Relaxed structures from a DFT study of the reaction SiH2* → SiH* + H* (decomposition of an adsorbed fragment; the group's H moves to a surface Si atom that is bonded to its site) bridging neighbouring atoms of two dimers in one row (Si and Ge) on otherwise clean Si(001)-2×1

They can include metastable forms and reference structures, such as a clean host or a free molecule. Learned potentials proposed many of the starting structures, and made any amorphous part.

A slab (GeH34Si112), relaxed in r2SCAN+rVV10 with the first 64 atoms held:
147
Lattice="15.3748 0 0 0 15.3748 0 0 0 25" pbc="T T F"
H 1.922 0.789 6
H 5.766 0.789 6
H 9.609 0.789 6
H 13.453 0.789 6
H 1.922 3.055 6
H 5.766 3.055 6
H 9.609 3.055 6
H 13.453 3.055 6
H 1.922 4.633 6
H 5.766 4.633 6
H 9.609 4.633 6
H 13.453 4.633 6
H 1.922 6.899 6
H 5.766 6.899 6
H 9.609 6.899 6
H 13.453 6.899 6
H 1.922 8.476 6
H 5.766 8.476 6
H 9.609 8.476 6
H 13.453 8.476 6
H 1.922 10.742 6
H 5.766 10.742 6
H 9.609 10.742 6
H 13.453 10.742 6
H 1.922 12.32 6
H 5.766 12.32 6
H 9.609 12.32 6
H 13.453 12.32 6
H 1.922 14.586 6
H 5.766 14.586 6
H 9.609 14.586 6
H 13.453 14.586 6
Si 1.922 1.922 6.968
Si 5.766 1.922 6.968
Si 9.609 1.922 6.968
Si 13.453 1.922 6.968
Si 1.922 5.766 6.968
Si 5.766 5.766 6.968
Si 9.609 5.766 6.968
Si 13.453 5.766 6.968
Si 1.922 9.609 6.968
Si 5.766 9.609 6.968
Si 9.609 9.609 6.968
Si 13.453 9.609 6.968
Si 1.922 13.453 6.968
Si 5.766 13.453 6.968
Si 9.609 13.453 6.968
Si 13.453 13.453 6.968
Si 0 1.922 8.327
Si 3.844 1.922 8.327
Si 7.687 1.922 8.327
Si 11.531 1.922 8.327
Si 0 5.766 8.327
Si 3.844 5.766 8.327
Si 7.687 5.766 8.327
Si 11.531 5.766 8.327
Si 0 9.609 8.327
Si 3.844 9.609 8.327
Si 7.687 9.609 8.327
Si 11.531 9.609 8.327
Si 0 13.453 8.327
Si 3.844 13.453 8.327
Si 7.687 13.453 8.327
Si 11.531 13.453 8.327
Si 15.311 0.001 9.681
Si 3.904 3.843 9.682
Si 7.669 3.846 9.688
Si 11.576 3.85 9.696
Si 15.349 3.844 9.685
Si 3.85 7.68 9.672
Si 7.64 7.689 9.68
Si 11.561 7.683 9.678
Si 15.315 7.685 9.677
Si 3.899 11.538 9.669
Si 7.678 11.533 9.683
Si 11.598 11.534 9.682
Si 15.359 11.533 9.681
Si 3.867 15.372 9.694
Si 7.632 15.371 9.692
Si 11.537 15.371 9.696
Si 1.891 -0.001 10.941
Si 1.947 3.841 10.936
Si 1.891 7.686 10.94
Si 9.6 7.698 10.941
Si 1.954 11.535 10.936
Si 9.644 11.556 10.945
Si 9.618 3.863 10.975
Si 9.574 15.359 10.979
Si 13.426 0 11.139
Si 5.793 3.833 11.142
Si 13.472 3.845 11.146
Si 5.731 7.668 11.103
Si 13.438 7.683 11.137
Si 13.489 11.534 11.138
Si 5.782 11.552 11.111
Si 5.749 15.363 11.158
Si 9.753 9.63 12.232
Si 1.92 1.923 12.266
Si 9.604 1.925 12.282
Si 1.915 5.762 12.264
Si 9.62 5.801 12.298
Si 1.937 9.612 12.261
Si 9.597 13.44 12.329
Si 1.923 13.452 12.269
Si 5.74 5.765 12.539
Si 5.713 9.606 12.453
Si 13.478 9.607 12.533
Si 13.451 13.456 12.545
Si 5.768 1.916 12.563
Si 13.448 1.92 12.551
Si 13.443 5.765 12.554
Si 5.776 13.436 12.578
Si 7.806 9.568 13.521
Si 0.103 1.814 13.802
Si 7.794 1.793 13.823
Si 3.733 2.027 13.803
Si 11.42 2.006 13.806
Si 3.725 5.647 13.802
Si 11.412 5.719 13.811
Si 7.755 5.807 13.814
Si 0.102 5.871 13.8
Si 0.122 9.505 13.789
Si 3.75 9.719 13.8
Si 11.481 9.706 13.802
Si 3.737 13.34 13.805
Si 11.448 13.312 13.825
Si 0.104 13.557 13.801
Si 7.799 13.501 13.861
Si 0.988 3.842 14.538
Si 2.862 7.687 14.526
Si 0.998 11.532 14.534
Si 10.556 15.337 14.541
Si 2.852 15.37 14.537
Si 8.711 3.805 14.568
Si 10.917 7.725 14.949
Si 8.527 7.754 14.906
Ge 8.655 11.474 14.936
Si 10.925 3.855 15.221
Si 0.641 7.691 15.249
Si 3.214 3.837 15.27
Si 3.226 11.528 15.268
Si 11.08 11.491 15.325
Si 0.629 15.372 15.257
Si 8.337 15.351 15.255
H 6.098 9.571 15.897
Si 7.598 9.598 16.014
H 11.345 7.731 16.379

A slab (GeH34Si112), relaxed in r2SCAN+rVV10 with the first 64 atoms held:
147
Lattice="15.3748 0 0 0 15.3748 0 0 0 25" pbc="T T F"
H 1.922 0.789 6
H 5.766 0.789 6
H 9.609 0.789 6
H 13.453 0.789 6
H 1.922 3.055 6
H 5.766 3.055 6
H 9.609 3.055 6
H 13.453 3.055 6
H 1.922 4.633 6
H 5.766 4.633 6
H 9.609 4.633 6
H 13.453 4.633 6
H 1.922 6.899 6
H 5.766 6.899 6
H 9.609 6.899 6
H 13.453 6.899 6
H 1.922 8.476 6
H 5.766 8.476 6
H 9.609 8.476 6
H 13.453 8.476 6
H 1.922 10.742 6
H 5.766 10.742 6
H 9.609 10.742 6
H 13.453 10.742 6
H 1.922 12.32 6
H 5.766 12.32 6
H 9.609 12.32 6
H 13.453 12.32 6
H 1.922 14.586 6
H 5.766 14.586 6
H 9.609 14.586 6
H 13.453 14.586 6
Si 1.922 1.922 6.968
Si 5.766 1.922 6.968
Si 9.609 1.922 6.968
Si 13.453 1.922 6.968
Si 1.922 5.766 6.968
Si 5.766 5.766 6.968
Si 9.609 5.766 6.968
Si 13.453 5.766 6.968
Si 1.922 9.609 6.968
Si 5.766 9.609 6.968
Si 9.609 9.609 6.968
Si 13.453 9.609 6.968
Si 1.922 13.453 6.968
Si 5.766 13.453 6.968
Si 9.609 13.453 6.968
Si 13.453 13.453 6.968
Si 0 1.922 8.327
Si 3.844 1.922 8.327
Si 7.687 1.922 8.327
Si 11.531 1.922 8.327
Si 0 5.766 8.327
Si 3.844 5.766 8.327
Si 7.687 5.766 8.327
Si 11.531 5.766 8.327
Si 0 9.609 8.327
Si 3.844 9.609 8.327
Si 7.687 9.609 8.327
Si 11.531 9.609 8.327
Si 0 13.453 8.327
Si 3.844 13.453 8.327
Si 7.687 13.453 8.327
Si 11.531 13.453 8.327
Si 3.865 0 9.689
Si 15.315 0.002 9.678
Si 3.908 3.846 9.686
Si 7.676 3.844 9.691
Si 11.577 3.849 9.7
Si 15.348 3.844 9.69
Si 3.854 7.681 9.675
Si 7.644 7.69 9.682
Si 11.566 7.683 9.679
Si 15.319 7.685 9.676
Si 3.89 11.539 9.666
Si 7.668 11.532 9.676
Si 11.589 11.534 9.683
Si 15.352 11.532 9.684
Si 7.634 15.371 9.691
Si 11.541 15.369 9.693
Si 1.892 0.004 10.941
Si 1.949 3.845 10.939
Si 1.894 7.686 10.941
Si 9.605 7.669 10.942
Si 1.947 11.535 10.937
Si 9.629 11.522 10.941
Si 9.623 3.853 10.984
Si 9.578 15.349 10.976
Si 13.43 0.007 11.133
Si 5.8 3.85 11.147
Si 5.737 7.672 11.108
Si 13.446 7.677 11.134
Si 13.477 11.525 11.143
Si 5.773 11.556 11.102
Si 5.746 0.005 11.151
Si 13.471 3.852 11.156
Si 9.753 9.592 12.234
Si 1.923 1.925 12.268
Si 9.601 1.909 12.288
Si 1.921 5.764 12.27
Si 9.643 5.784 12.317
Si 1.937 9.613 12.262
Si 9.57 13.412 12.302
Si 1.921 13.455 12.265
Si 5.714 9.617 12.45
Si 13.478 9.596 12.538
Si 13.468 13.46 12.532
Si 5.768 1.93 12.56
Si 13.451 1.92 12.554
Si 5.766 5.78 12.557
Si 13.432 5.772 12.568
Si 5.757 13.449 12.556
Si 7.806 9.615 13.521
Si 0.108 1.82 13.804
Si 7.794 1.833 13.82
Si 3.737 2.037 13.807
Si 11.426 2.019 13.817
Si 3.738 5.657 13.801
Si 11.414 5.819 13.84
Si 0.101 5.878 13.8
Si 7.785 5.856 13.843
Si 0.124 9.5 13.794
Si 11.48 9.49 13.804
Si 3.753 9.723 13.796
Si 3.732 13.35 13.801
Si 11.438 13.404 13.771
Si 7.773 13.54 13.838
Si 0.111 13.562 13.804
Si 2.856 0.007 14.54
Si 10.492 0.015 14.55
Si 0.989 3.852 14.538
Si 2.869 7.692 14.529
Si 1.002 11.53 14.531
Si 8.723 3.845 14.572
Si 8.717 7.78 14.883
Ge 8.453 11.496 14.966
Si 10.889 11.451 14.967
Si 10.937 3.893 15.176
Si 0.632 0.005 15.261
Si 8.279 0.002 15.261
Si 3.215 3.849 15.268
Si 0.648 7.691 15.255
Si 11.062 7.684 15.281
Si 3.231 11.535 15.262
H 6.099 9.466 15.883
Si 7.598 9.511 16.005
H 11.364 11.498 16.38
